Relaxed structures from a DFT study of Hf on Mo's site beside a vacancy of Te in free-standing monolayer 2H-MoTe2

They can include metastable forms and reference structures, such as a clean host or a free molecule. Learned potentials proposed many of the starting structures, and made any amorphous part.

A slab (HfMo35Te71, charge +2), relaxed in r2SCAN+rVV10:
107
Lattice="21.2375 0 0 -10.6187 18.3922 0 0 0 20" pbc="T T F"
Te 14.036 1.954 8.118
Te 1.8 5.176 8.101
Te -3.503 8.322 8.118
Te 8.715 17.308 8.106
Te -8.776 17.376 8.053
Te 17.586 1.847 8.192
Te 10.592 2.045 8.205
Te 3.518 2.084 8.154
Te 7.067 2.075 8.21
Te 5.343 5.124 8.196
Te 8.89 5.124 8.202
Te 12.466 5.088 8.213
Te -1.649 5.273 8.177
Te 14.229 8.128 8.211
Te 3.57 8.177 8.234
Te 7.12 8.179 8.2
Te 10.674 8.154 8.2
Te 0.025 8.268 8.186
Te 5.321 11.225 8.184
Te 8.876 11.216 8.206
Te 12.412 11.21 8.201
Te -5.306 11.262 8.203
Te -1.761 11.309 8.199
Te 1.779 11.261 8.197
Te -7.097 14.306 8.21
Te -3.567 14.336 8.2
Te -0.032 14.318 8.191
Te 3.509 14.267 8.2
Te 7.071 14.26 8.224
Te 10.631 14.287 8.197
Te 1.695 17.332 8.201
Te 5.17 17.283 8.172
Te -5.326 17.411 8.217
Te -1.805 17.381 8.192
Te 16.14 4.997 8.305
Mo 7.067 0.025 10
Mo 3.519 0.094 10
Te -0.415 2.407 10
Mo 15.732 2.785 10
Mo 12.394 3.032 10
Mo 5.271 3.105 10
Mo 8.845 3.087 10
Mo 1.999 3.294 10
Mo 18.21 3.79 9.999
Mo 3.544 6.078 10
Mo 7.102 6.137 10
Mo 10.679 6.117 10
Mo 14.264 6.079 10
Mo 0.196 6.248 10
Mo -3.358 6.438 10
Mo -5.257 9.208 10
Mo 1.774 9.231 10
Mo 5.354 9.209 10
Mo 8.902 9.171 10
Mo 12.444 9.164 10
Mo -1.768 9.269 10
Mo 3.555 12.236 10
Mo 7.078 12.21 10
Mo 10.646 12.25 10
Mo -3.544 12.298 10
Mo 0.01 12.295 10
Mo 14.16 12.254 10
Mo -1.795 15.346 10
Mo 1.733 15.297 10
Mo 5.259 15.293 10
Mo 8.878 15.288 10
Mo 12.359 15.343 10
Mo -5.339 15.356 10
Hf 10.646 18.003 10
Mo 6.939 18.181 10
Mo -0.048 18.388 10
Mo 3.453 18.36 10
Te 16.141 4.997 11.694
Te 17.586 1.848 11.807
Te 10.592 2.045 11.796
Te 3.517 2.084 11.846
Te 7.067 2.075 11.791
Te 5.342 5.124 11.804
Te 8.89 5.124 11.798
Te 12.467 5.088 11.788
Te -1.649 5.272 11.822
Te 14.229 8.128 11.789
Te 3.57 8.177 11.766
Te 7.12 8.179 11.801
Te 10.674 8.154 11.8
Te 0.024 8.268 11.813
Te 5.321 11.225 11.817
Te 8.876 11.216 11.795
Te 12.412 11.21 11.799
Te -5.306 11.262 11.797
Te -1.761 11.308 11.801
Te 1.779 11.26 11.804
Te -7.097 14.306 11.79
Te -3.567 14.336 11.8
Te -0.032 14.318 11.809
Te 3.509 14.267 11.801
Te 7.071 14.26 11.776
Te 10.631 14.288 11.803
Te 1.695 17.332 11.8
Te 5.171 17.284 11.828
Te -5.326 17.411 11.783
Te -1.805 17.381 11.808
Te 14.037 1.954 11.883
Te 1.799 5.176 11.898
Te -3.503 8.321 11.882
Te 8.715 17.308 11.894
Te -8.777 17.376 11.947

A slab (HfMo35Te71, charge +2, net moment 2 μB), relaxed in r2SCAN+rVV10:
107
Lattice="21.2375 0 0 -10.6187 18.3922 0 0 0 20" pbc="T T F"
Te -1.799 5.177 8.128
Te 1.803 5.177 8.128
Te -8.724 17.296 8.097
Te 8.729 17.296 8.097
Te 3.568 2.053 8.202
Te 17.674 2.053 8.201
Te 10.621 14.283 8.245
Te 10.621 2.049 8.283
Te 0.002 2.119 8.282
Te 7.097 2.056 8.273
Te 14.144 2.056 8.273
Te 5.31 5.121 8.276
Te 8.854 5.116 8.295
Te 12.387 5.116 8.293
Te 15.931 5.121 8.275
Te -3.551 8.186 8.273
Te 0.003 8.177 8.283
Te 3.556 8.186 8.274
Te 7.089 8.178 8.29
Te 10.621 8.169 8.283
Te 14.153 8.178 8.289
Te -5.298 11.23 8.277
Te -1.768 11.245 8.279
Te 1.773 11.244 8.279
Te 5.303 11.23 8.278
Te 8.849 11.223 8.287
Te 12.393 11.223 8.286
Te -7.064 14.272 8.285
Te -3.526 14.297 8.28
Te 0.002 14.301 8.283
Te 3.531 14.297 8.281
Te 7.069 14.272 8.285
Te -5.256 17.365 8.255
Te -1.753 17.37 8.283
Te 1.758 17.37 8.282
Te 5.26 17.365 8.255
Mo -1.822 3.235 9.932
Mo 1.826 3.235 9.933
Hf 10.621 18.187 9.908
Mo 3.566 0.008 10.015
Mo 17.676 0.009 10.015
Mo 0.002 6.031 10.007
Mo 8.882 15.329 10.038
Mo 12.36 15.328 10.038
Mo 7.092 0.013 10.07
Mo 10.622 0.01 10.085
Mo 14.149 0.012 10.069
Mo 5.29 3.062 10.052
Mo 8.854 3.067 10.086
Mo 12.386 3.068 10.085
Mo 15.952 3.062 10.051
Mo -3.489 6.115 10.055
Mo 3.494 6.115 10.057
Mo 7.07 6.135 10.084
Mo 10.622 6.143 10.093
Mo 14.171 6.134 10.083
Mo -5.309 9.194 10.084
Mo -1.783 9.194 10.068
Mo 1.787 9.195 10.068
Mo 5.315 9.194 10.085
Mo 8.864 9.187 10.091
Mo 12.377 9.188 10.09
Mo 7.069 12.231 10.082
Mo 14.173 12.23 10.081
Mo -3.539 12.256 10.083
Mo 0.003 12.256 10.081
Mo 3.543 12.256 10.084
Mo 10.621 12.267 10.074
Mo -5.295 15.335 10.067
Mo -1.763 15.324 10.082
Mo 1.767 15.326 10.082
Mo 5.301 15.335 10.067
Te 3.449 2.056 11.794
Te 17.792 2.057 11.794
Te 0.002 8.118 11.815
Te -7.09 14.308 11.843
Te 7.095 14.309 11.843
Te 5.31 17.391 11.85
Te 10.621 2.047 11.89
Te 7.06 2.055 11.867
Te 14.182 2.055 11.866
Te -1.725 5.073 11.873
Te 1.728 5.073 11.874
Te 5.282 5.103 11.854
Te 8.845 5.112 11.883
Te 12.397 5.112 11.883
Te 15.96 5.103 11.853
Te -3.53 8.158 11.867
Te 3.534 8.158 11.868
Te 7.081 8.173 11.887
Te 10.621 8.172 11.903
Te 14.161 8.173 11.885
Te -5.3 11.233 11.891
Te -1.766 11.229 11.877
Te 1.77 11.229 11.878
Te 5.304 11.234 11.891
Te 8.854 11.238 11.88
Te 12.388 11.238 11.881
Te -3.541 14.306 11.877
Te 0.002 14.3 11.882
Te 3.545 14.307 11.876
Te 10.621 14.321 11.858
Te -8.806 17.389 11.878
Te -5.305 17.391 11.85
Te -1.768 17.375 11.877
Te 1.773 17.375 11.878
Te 8.811 17.391 11.879

A slab (HfMo35Te71, charge +2, net moment 4 μB), relaxed in r2SCAN+rVV10:
107
Lattice="21.2375 0 0 -10.6187 18.3922 0 0 0 20" pbc="T T F"
Te -1.809 5.183 8.106
Te 1.808 5.183 8.105
Te 3.569 2.056 8.18
Te 17.669 2.056 8.182
Te 0.001 2.18 8.183
Te -7.041 14.262 8.231
Te 7.04 14.261 8.232
Te -8.757 17.298 8.171
Te 8.757 17.298 8.171
Te -5.261 17.364 8.241
Te 5.261 17.364 8.24
Te 7.09 2.06 8.271
Te 10.618 2.058 8.273
Te 14.146 2.06 8.27
Te 5.312 5.128 8.262
Te 8.853 5.121 8.287
Te 12.383 5.121 8.286
Te 15.924 5.127 8.262
Te -3.558 8.191 8.259
Te -0.001 8.185 8.264
Te 3.557 8.191 8.26
Te 7.088 8.179 8.273
Te 10.618 8.181 8.29
Te 14.148 8.179 8.273
Te -5.308 11.233 8.282
Te -1.769 11.249 8.26
Te 1.768 11.249 8.26
Te 5.306 11.233 8.281
Te 8.847 11.234 8.285
Te 12.39 11.235 8.283
Te -3.532 14.305 8.281
Te -0.001 14.307 8.271
Te 3.53 14.305 8.282
Te 10.618 14.307 8.29
Te -1.754 17.379 8.269
Te 1.753 17.379 8.269
Hf 0.001 0.004 9.946
Mo -1.81 3.228 9.902
Mo 1.812 3.228 9.902
Mo 3.591 0.03 10.008
Mo 17.646 0.028 10.008
Mo 5.273 3.074 10.04
Mo 15.963 3.074 10.04
Mo 0 6.032 9.978
Mo -3.493 6.119 10.039
Mo 3.492 6.117 10.039
Mo -8.761 15.273 10.049
Mo 8.761 15.274 10.049
Mo 7.086 0.005 10.059
Mo 10.618 0.021 10.074
Mo 14.151 0.006 10.058
Mo 8.852 3.072 10.077
Mo 12.385 3.072 10.077
Mo 7.068 6.143 10.075
Mo 10.619 6.144 10.087
Mo 14.167 6.142 10.074
Mo -1.787 9.2 10.051
Mo 1.785 9.201 10.051
Mo 5.32 9.186 10.075
Mo 8.841 9.196 10.086
Mo 12.395 9.198 10.086
Mo 15.918 9.185 10.074
Mo -7.077 12.27 10.077
Mo -3.531 12.254 10.072
Mo 0 12.258 10.067
Mo 3.53 12.253 10.072
Mo 7.074 12.27 10.077
Mo 10.62 12.258 10.077
Mo -5.33 15.334 10.06
Mo -1.761 15.338 10.071
Mo 1.76 15.338 10.07
Mo 5.329 15.334 10.06
Te 3.427 2.065 11.785
Te 7.049 2.058 11.85
Te 17.81 2.065 11.783
Te -1.726 5.071 11.842
Te 1.725 5.07 11.842
Te 5.277 5.111 11.843
Te 15.959 5.111 11.842
Te -0.001 8.117 11.792
Te 10.618 14.337 11.829
Te -8.796 17.376 11.839
Te -5.305 17.394 11.847
Te 5.304 17.394 11.847
Te 8.795 17.376 11.838
Te 10.618 2.055 11.882
Te 14.188 2.058 11.85
Te 8.841 5.115 11.876
Te 12.396 5.115 11.876
Te -3.53 8.159 11.852
Te 3.529 8.159 11.851
Te 7.075 8.173 11.888
Te 10.618 8.181 11.886
Te 14.162 8.173 11.887
Te -5.303 11.233 11.869
Te -1.764 11.229 11.867
Te 1.762 11.229 11.868
Te 5.301 11.233 11.87
Te 8.846 11.245 11.878
Te 12.391 11.245 11.88
Te -7.053 14.292 11.895
Te -3.541 14.313 11.856
Te -0.001 14.304 11.869
Te 3.54 14.313 11.855
Te 7.052 14.292 11.894
Te -1.769 17.383 11.868
Te 1.768 17.383 11.868

A slab (HfMo35Te71), relaxed in r2SCAN+rVV10:
107
Lattice="21.2375 0 0 -10.6187 18.3922 0 0 0 20" pbc="T T F"
Te -8.78 17.348 8.032
Te 14.024 1.95 8.122
Te 1.824 5.182 8.146
Te -3.507 8.317 8.122
Te 8.748 17.311 8.145
Te 17.564 1.851 8.188
Te 10.585 2.036 8.223
Te 3.504 2.088 8.195
Te 7.081 2.055 8.182
Te 5.342 5.115 8.242
Te 8.886 5.114 8.2
Te 12.457 5.085 8.211
Te -1.656 5.262 8.196
Te 14.221 8.13 8.214
Te 3.572 8.209 8.206
Te 7.114 8.176 8.199
Te 10.663 8.155 8.219
Te 0.033 8.268 8.206
Te 5.319 11.229 8.202
Te 8.869 11.223 8.204
Te 12.408 11.214 8.203
Te -5.304 11.263 8.218
Te -1.757 11.303 8.199
Te 1.781 11.272 8.191
Te -7.08 14.3 8.202
Te -3.559 14.332 8.195
Te -0.027 14.316 8.203
Te 3.514 14.275 8.198
Te 7.068 14.262 8.213
Te 10.639 14.295 8.226
Te 1.701 17.327 8.196
Te 5.183 17.287 8.186
Te -5.337 17.416 8.249
Te -1.8 17.372 8.191
Te 16.118 5 8.313
Mo 7.101 0.039 10.001
Mo 3.459 0.071 10
Te -0.544 2.399 10.001
Mo 15.713 2.783 10.004
Mo 5.328 3.026 10
Mo 12.392 3.035 10.003
Mo 8.823 3.079 10.001
Mo 1.89 3.252 9.999
Mo 18.181 3.789 10.003
Mo 7.139 6.149 10.001
Mo 10.674 6.098 10.002
Mo 14.242 6.082 10.003
Mo 0.165 6.24 10.001
Mo 3.548 6.173 10
Mo -3.38 6.436 10.003
Mo -5.263 9.2 10.002
Mo 5.346 9.197 10.001
Mo 8.879 9.187 10.001
Mo 12.448 9.171 10.002
Mo -1.779 9.273 10.002
Mo 1.803 9.262 10.001
Mo 7.084 12.227 10.001
Mo 10.64 12.233 10.001
Mo -3.528 12.304 10.001
Mo 0.015 12.287 10.001
Mo 3.541 12.254 10.001
Mo 14.154 12.263 10.001
Mo -8.827 15.34 10.001
Mo -5.325 15.325 10.001
Mo -1.799 15.343 10.001
Mo 1.746 15.303 10.002
Mo 5.266 15.284 10.002
Mo 8.839 15.282 10.001
Hf 10.722 18.114 10
Mo 6.95 18.202 10.003
Mo -0.039 18.362 10.002
Mo 3.444 18.357 10.003
Te 16.118 5.001 11.694
Te 17.565 1.85 11.818
Te 10.583 2.035 11.781
Te 3.504 2.088 11.803
Te 7.08 2.055 11.819
Te 5.341 5.114 11.759
Te 8.885 5.114 11.803
Te 12.456 5.085 11.794
Te -1.654 5.262 11.807
Te 14.221 8.131 11.791
Te 3.572 8.208 11.795
Te 7.113 8.176 11.802
Te 10.662 8.155 11.784
Te 0.034 8.268 11.796
Te 5.319 11.229 11.799
Te 8.869 11.223 11.799
Te 12.408 11.215 11.8
Te -5.303 11.264 11.786
Te -1.757 11.303 11.803
Te 1.781 11.271 11.811
Te -7.081 14.301 11.8
Te -3.559 14.333 11.807
Te -0.027 14.316 11.799
Te 3.514 14.274 11.805
Te 7.068 14.262 11.79
Te 10.639 14.295 11.776
Te 1.7 17.326 11.808
Te 5.183 17.286 11.819
Te -5.338 17.416 11.752
Te -1.802 17.372 11.811
Te 14.023 1.949 11.885
Te 1.825 5.181 11.854
Te -3.506 8.318 11.883
Te 8.75 17.31 11.858
Te -8.78 17.349 11.968

A slab (HfMo35Te71, net moment 2 μB), relaxed in r2SCAN+rVV10:
107
Lattice="21.2375 0 0 -10.6187 18.3922 0 0 0 20" pbc="T T F"
Te 14.033 1.946 8.117
Te 1.819 5.179 8.143
Te -3.505 8.322 8.117
Te 8.715 17.286 8.085
Te -8.774 17.364 8.084
Te 17.592 1.853 8.191
Te 10.589 2.035 8.216
Te 3.521 2.085 8.181
Te 7.077 2.062 8.2
Te 5.348 5.122 8.225
Te 8.891 5.118 8.202
Te 12.465 5.086 8.21
Te -1.65 5.283 8.186
Te 14.225 8.134 8.209
Te 3.573 8.196 8.215
Te 7.118 8.179 8.202
Te 10.669 8.162 8.216
Te 0.031 8.273 8.193
Te 5.317 11.223 8.2
Te 8.872 11.23 8.203
Te 12.411 11.225 8.198
Te -5.305 11.265 8.213
Te -1.758 11.301 8.198
Te 1.777 11.259 8.193
Te 7.042 14.248 8.192
Te -7.069 14.301 8.188
Te -3.554 14.329 8.195
Te -0.03 14.31 8.199
Te 3.502 14.262 8.194
Te 1.696 17.324 8.194
Te 5.175 17.275 8.171
Te -5.323 17.404 8.238
Te -1.802 17.372 8.19
Te 16.129 4.997 8.304
Te 10.626 14.323 8.252
Mo 7.092 0.027 10.002
Mo 3.513 0.082 10.003
Te -0.484 2.394 9.993
Mo 15.728 2.783 9.994
Mo 12.396 3.03 9.997
Mo 5.311 3.065 10.005
Mo 8.837 3.082 10.001
Mo 1.939 3.259 10.005
Mo 18.199 3.796 9.994
Mo 3.56 6.147 10.005
Mo 7.131 6.145 10.003
Mo 10.681 6.107 9.999
Mo 14.257 6.084 9.996
Mo 0.173 6.263 10.002
Mo -3.376 6.441 9.997
Mo -5.259 9.204 9.998
Mo 1.793 9.243 10.002
Mo 5.346 9.197 10.002
Mo 8.885 9.189 10
Mo 12.454 9.179 9.998
Mo -1.772 9.27 10
Mo 3.536 12.241 10
Mo 7.078 12.228 9.999
Mo 10.644 12.234 9.999
Mo -7.079 12.271 9.999
Mo -3.529 12.299 10
Mo 0.011 12.282 10
Mo -5.321 15.322 10.001
Mo -1.795 15.341 10
Mo 1.738 15.296 9.998
Mo 5.254 15.261 9.996
Mo 8.763 15.286 9.997
Mo -8.779 15.35 9.999
Hf 10.582 18.032 9.998
Mo 6.923 18.183 9.994
Mo -0.044 18.365 9.999
Mo 3.438 18.353 9.995
Te 16.129 4.994 11.686
Te 10.624 14.323 11.744
Te 17.593 1.852 11.796
Te 10.593 2.035 11.782
Te 3.522 2.083 11.829
Te 7.08 2.061 11.806
Te 5.35 5.123 11.784
Te 8.895 5.118 11.8
Te 12.468 5.084 11.784
Te -1.654 5.279 11.809
Te 14.226 8.132 11.785
Te 3.573 8.198 11.791
Te 7.12 8.181 11.802
Te 10.671 8.162 11.783
Te 0.029 8.273 11.81
Te 5.318 11.226 11.801
Te 8.873 11.231 11.795
Te 12.411 11.224 11.799
Te -5.305 11.264 11.785
Te -1.759 11.301 11.802
Te 1.778 11.261 11.809
Te -7.07 14.3 11.812
Te -3.554 14.328 11.805
Te -0.028 14.311 11.8
Te 3.503 14.265 11.802
Te 7.041 14.25 11.803
Te 1.699 17.325 11.801
Te 5.176 17.277 11.819
Te -5.323 17.403 11.767
Te -1.799 17.371 11.811
Te 14.037 1.946 11.873
Te 1.817 5.181 11.866
Te -3.507 8.32 11.879
Te 8.713 17.288 11.907
Te -8.778 17.363 11.916

A slab (HfMo35Te71), relaxed in r2SCAN+rVV10:
107
Lattice="21.2375 0 0 -10.6187 18.3922 0 0 0 20" pbc="T T F"
Te -8.69 17.267 8.079
Te 8.689 17.265 8.076
Te 3.608 2.067 8.204
Te 17.63 2.067 8.204
Te -1.82 5.165 8.196
Te 1.82 5.165 8.196
Te 7.112 2.06 8.283
Te 10.619 2.054 8.328
Te 14.126 2.06 8.284
Te 5.318 5.133 8.334
Te 8.855 5.131 8.316
Te 12.383 5.131 8.316
Te 15.92 5.133 8.334
Te -3.552 8.197 8.295
Te 0 8.155 8.34
Te 3.553 8.197 8.296
Te 7.086 8.191 8.317
Te 10.619 8.191 8.341
Te 14.151 8.191 8.318
Te -5.297 11.231 8.331
Te -1.764 11.234 8.305
Te 1.765 11.234 8.305
Te 5.297 11.23 8.331
Te 8.847 11.245 8.313
Te 12.39 11.245 8.312
Te -7.03 14.255 8.269
Te -3.517 14.292 8.298
Te 0 14.296 8.323
Te 3.518 14.291 8.298
Te 7.03 14.254 8.27
Te 10.619 14.329 8.343
Te -5.26 17.368 8.305
Te -1.752 17.367 8.292
Te 1.752 17.367 8.292
Te 5.26 17.367 8.305
Te 0 2.054 8.57
Hf 10.616 18.028 9.91
Mo 3.535 0.06 10.013
Mo 17.703 0.059 10.013
Mo 1.904 3.186 9.977
Mo 19.334 3.187 9.978
Mo 7.124 0.025 10.086
Mo 14.113 0.025 10.086
Mo 5.319 3.039 10.077
Mo 15.919 3.039 10.077
Mo 8.839 3.088 10.108
Mo 12.398 3.089 10.108
Mo 0 6.007 10.054
Mo 10.619 6.135 10.122
Mo -3.491 6.165 10.095
Mo 3.491 6.164 10.095
Mo 7.097 6.158 10.115
Mo 14.14 6.158 10.115
Mo -1.799 9.196 10.104
Mo 1.799 9.196 10.104
Mo 5.306 9.179 10.119
Mo 8.837 9.217 10.124
Mo 12.401 9.217 10.124
Mo 15.932 9.18 10.119
Mo 0 12.237 10.109
Mo -7.074 12.261 10.11
Mo -3.514 12.263 10.111
Mo 3.515 12.262 10.111
Mo 7.074 12.26 10.11
Mo 10.619 12.255 10.104
Mo -8.74 15.338 10.058
Mo -5.296 15.294 10.084
Mo -1.775 15.334 10.102
Mo 1.776 15.334 10.103
Mo 5.296 15.294 10.085
Mo 8.741 15.338 10.058
Mo 0 18.379 10.103
Te 3.504 2.05 11.845
Te 17.735 2.05 11.845
Te 0 8.107 11.837
Te 10.619 14.38 11.807
Te -5.32 17.4 11.82
Te 5.32 17.4 11.82
Te 10.619 2.049 11.887
Te 7.08 2.051 11.897
Te 14.159 2.051 11.897
Te -1.756 5.067 11.888
Te 1.756 5.066 11.888
Te 5.295 5.107 11.858
Te 8.848 5.119 11.917
Te 12.39 5.119 11.917
Te 15.943 5.107 11.858
Te -3.535 8.173 11.918
Te 3.535 8.173 11.918
Te 7.08 8.185 11.924
Te 10.619 8.19 11.908
Te 14.158 8.185 11.924
Te -5.299 11.241 11.898
Te -1.763 11.227 11.912
Te 1.764 11.227 11.913
Te 5.3 11.24 11.899
Te 8.852 11.264 11.915
Te 12.386 11.265 11.915
Te -7.057 14.304 11.902
Te -3.535 14.31 11.902
Te 0 14.303 11.888
Te 3.535 14.31 11.902
Te 7.058 14.303 11.902
Te -8.785 17.385 11.902
Te -1.769 17.374 11.903
Te 1.77 17.374 11.904
Te 8.784 17.384 11.904

A slab (HfMo35Te71, net moment 4 μB), relaxed in r2SCAN+rVV10:
107
Lattice="21.2375 0 0 -10.6187 18.3922 0 0 0 20" pbc="T T F"
Te 3.623 2.009 8.141
Te 17.617 2.009 8.142
Te -1.795 5.216 8.112
Te 1.797 5.215 8.112
Te -8.751 17.303 8.151
Te 8.754 17.305 8.153
Te 7.11 2.045 8.264
Te 10.62 2.044 8.277
Te 14.13 2.045 8.263
Te 0.001 2.153 8.296
Te 5.317 5.122 8.257
Te 8.857 5.116 8.283
Te 12.382 5.116 8.283
Te 15.922 5.122 8.258
Te -3.555 8.205 8.259
Te 0.001 8.206 8.26
Te 3.557 8.205 8.259
Te 7.088 8.185 8.286
Te 10.62 8.18 8.291
Te 14.152 8.184 8.286
Te -5.305 11.239 8.283
Te 5.307 11.24 8.284
Te 8.85 11.238 8.298
Te 12.389 11.238 8.298
Te -1.769 11.253 8.275
Te 1.771 11.253 8.275
Te -7.065 14.276 8.282
Te -3.528 14.295 8.283
Te 0.001 14.302 8.281
Te 3.53 14.295 8.282
Te 7.068 14.276 8.283
Te 10.62 14.303 8.283
Te -5.255 17.346 8.25
Te 5.257 17.346 8.251
Te -1.752 17.362 8.273
Te 1.754 17.362 8.274
Mo 1.954 3.208 9.868
Mo 19.286 3.209 9.869
Mo 3.598 0.007 10.015
Mo 17.643 0.006 10.016
Mo 15.947 3.05 10.025
Mo 5.292 3.051 10.024
Mo -3.509 6.138 10.025
Mo 0.001 6.102 9.994
Mo 3.511 6.137 10.025
Hf 10.623 18.289 9.962
Mo 10.62 0.003 10.075
Mo 8.857 3.068 10.073
Mo 12.383 3.068 10.073
Mo 7.076 6.133 10.068
Mo 10.619 6.138 10.084
Mo 14.163 6.133 10.068
Mo -5.309 9.199 10.079
Mo -1.779 9.204 10.057
Mo 1.781 9.204 10.057
Mo 5.311 9.199 10.079
Mo 8.853 9.194 10.09
Mo 12.386 9.193 10.09
Mo -7.063 12.247 10.087
Mo 7.066 12.247 10.087
Mo -3.535 12.256 10.081
Mo 0.001 12.26 10.077
Mo 3.537 12.256 10.082
Mo 10.619 12.269 10.087
Mo -8.835 15.316 10.06
Mo -5.298 15.325 10.069
Mo -1.762 15.325 10.078
Mo 1.765 15.324 10.078
Mo 5.3 15.325 10.069
Mo 8.838 15.317 10.06
Mo -3.521 18.389 10.059
Mo 3.523 18.39 10.059
Te 3.473 2.04 11.798
Te 17.766 2.04 11.798
Te 7.058 2.051 11.843
Te 14.181 2.052 11.845
Te -1.737 5.059 11.812
Te 1.738 5.058 11.811
Te 5.277 5.097 11.822
Te 15.963 5.097 11.822
Te 0.001 8.141 11.814
Te -5.294 17.38 11.847
Te 5.296 17.38 11.847
Te 10.62 2.046 11.874
Te 8.842 5.11 11.871
Te 12.397 5.11 11.87
Te -3.529 8.155 11.852
Te 3.53 8.155 11.852
Te 7.074 8.168 11.875
Te 10.62 8.173 11.888
Te 14.165 8.168 11.876
Te -5.298 11.232 11.884
Te -1.765 11.229 11.871
Te 1.767 11.229 11.872
Te 5.3 11.233 11.884
Te 8.849 11.243 11.882
Te 12.39 11.243 11.882
Te -7.075 14.305 11.865
Te -3.536 14.304 11.871
Te 0.001 14.301 11.875
Te 3.538 14.304 11.872
Te 7.077 14.305 11.865
Te 10.62 14.334 11.86
Te -8.786 17.391 11.882
Te -1.767 17.373 11.869
Te 1.769 17.373 11.869
Te 8.791 17.392 11.88

A slab (HfMo35Te71), relaxed in r2SCAN+rVV10:
107
Lattice="21.2375 0 0 -10.6187 18.3922 0 0 0 20" pbc="T T F"
Te -0.002 2.112 7.976
Te 3.519 2.082 8.338
Te 17.717 2.083 8.339
Te -1.785 5.099 8.299
Te 1.784 5.097 8.3
Te 0 8.188 8.348
Te 7.076 2.056 8.395
Te 10.619 2.055 8.418
Te 14.16 2.055 8.394
Te 5.317 5.115 8.384
Te 8.85 5.114 8.411
Te 12.385 5.114 8.411
Te 15.919 5.115 8.385
Te -3.546 8.172 8.375
Te 3.546 8.172 8.375
Te 7.084 8.175 8.404
Te 10.618 8.18 8.428
Te 14.153 8.175 8.403
Te -5.312 11.235 8.411
Te -1.771 11.245 8.376
Te 1.772 11.245 8.377
Te 5.313 11.236 8.412
Te 8.854 11.25 8.414
Te 12.383 11.25 8.414
Te -7.053 14.282 8.363
Te -3.536 14.31 8.394
Te 0.001 14.312 8.394
Te 3.537 14.311 8.395
Te 7.054 14.284 8.367
Te 10.62 14.347 8.433
Te -8.81 17.352 8.365
Te -5.287 17.38 8.382
Te -1.76 17.379 8.383
Te 1.76 17.379 8.385
Te 5.288 17.382 8.386
Te 8.811 17.354 8.367
Mo -1.606 3.031 10.022
Mo 1.604 3.029 10.021
Mo 3.554 0.055 10.136
Mo 17.685 0.058 10.139
Hf 0.002 0.35 10.122
Mo -0.001 6.095 10.087
Mo 7.1 0.005 10.182
Mo 14.138 0.007 10.183
Mo 5.28 3.077 10.17
Mo 8.833 3.074 10.204
Mo 12.404 3.074 10.204
Mo 15.955 3.076 10.171
Mo -3.522 6.114 10.153
Mo 3.522 6.114 10.153
Mo 7.075 6.134 10.2
Mo 10.618 6.129 10.213
Mo 14.161 6.135 10.2
Mo -1.77 9.192 10.16
Mo 1.769 9.191 10.161
Mo 5.304 9.178 10.193
Mo 8.836 9.21 10.211
Mo 12.401 9.209 10.211
Mo 15.932 9.178 10.192
Mo -7.087 12.281 10.201
Mo -3.526 12.263 10.186
Mo 0 12.254 10.176
Mo 3.526 12.265 10.187
Mo 7.088 12.281 10.203
Mo 10.618 12.28 10.211
Mo -8.754 15.303 10.197
Mo -5.324 15.32 10.182
Mo -1.771 15.343 10.185
Mo 1.772 15.342 10.186
Mo 5.323 15.321 10.185
Mo 8.758 15.305 10.199
Mo 0 18.386 10.195
Te 3.37 2.089 11.895
Te 17.866 2.092 11.896
Te -1.686 5.001 11.897
Te 1.686 5 11.895
Te 0 8.119 11.923
Te -8.829 17.421 11.948
Te 7.038 2.049 11.981
Te 10.618 2.047 11.986
Te 14.198 2.05 11.983
Te 5.274 5.105 11.973
Te 8.837 5.109 12.003
Te 12.398 5.109 12.003
Te 15.962 5.105 11.972
Te -3.51 8.14 11.964
Te 3.51 8.14 11.964
Te 7.065 8.171 12.001
Te 10.618 8.18 11.999
Te 14.171 8.171 12.002
Te -5.297 11.232 11.976
Te -1.761 11.222 11.972
Te 1.761 11.222 11.972
Te 5.298 11.233 11.977
Te 8.847 11.255 12.006
Te 12.391 11.255 12.005
Te -7.041 14.299 12.024
Te -3.537 14.313 11.976
Te 0 14.303 11.97
Te 3.537 14.313 11.978
Te 7.044 14.301 12.024
Te 10.62 14.366 11.967
Te -5.321 17.403 11.951
Te -1.771 17.376 11.992
Te 1.771 17.376 11.992
Te 5.322 17.405 11.952
Te 8.832 17.424 11.95
